Relaxed structures: Cs4SnS4

Biaxial strain was applied to Cs4SnS4 in the (001) plane. Positive strain is tensile. Indices refer to the conventional cell of the ordered crystal (P-43m). The atoms and the rest of the lattice relaxed, so that the only stress is the imposed one.

Cs4SnS4 (P-43m), relaxed in PBEsol (VASP):
{"group": "P-43m", "cell": {"a": 6.925}, "sites": [["Cs", "4e", 0.2098, 0.2098, 0.7902], ["S", "4e", 0.2988, 0.2988, 0.2988], ["Sn", "1b", 0.5, 0.5, 0.5]]}

Cs4SnS4 (P-43m), +1.2% biaxial strain in the (001) plane, relaxed in PBEsol (VASP):
{"group": "P-42m", "cell": {"a": 7.008, "c": 6.873}, "sites": [["Cs", "4n", 0.211, 0.211, 0.7899], ["S", "4n", 0.3006, 0.3006, 0.2978], ["Sn", "1b", 0.5, 0.5, 0.5]]}

Cs4SnS4 (P-43m), +2.4% biaxial strain in the (001) plane, relaxed in PBEsol (VASP):
{"group": "P-42m", "cell": {"a": 7.091, "c": 6.827}, "sites": [["Cs", "4n", 0.2127, 0.2127, 0.79], ["S", "4n", 0.3025, 0.3025, 0.297], ["Sn", "1b", 0.5, 0.5, 0.5]]}

Cs4SnS4 (P-43m), +3.6% biaxial strain in the (001) plane, relaxed in PBEsol (VASP):
{"group": "P-42m", "cell": {"a": 7.174, "c": 6.79}, "sites": [["Cs", "4n", 0.2147, 0.2147, 0.7903], ["S", "4n", 0.3044, 0.3044, 0.2964], ["Sn", "1b", 0.5, 0.5, 0.5]]}

Cs4SnS4 (P-43m), +3.6% biaxial strain in the (001) plane, other dimensions held, relaxed in PBEsol (VASP):
{"group": "P-42m", "cell": {"a": 7.174, "c": 6.925}, "sites": [["Cs", "4n", 0.2161, 0.2161, 0.7891], ["S", "4n", 0.3046, 0.3046, 0.2992], ["Sn", "1b", 0.5, 0.5, 0.5]]}
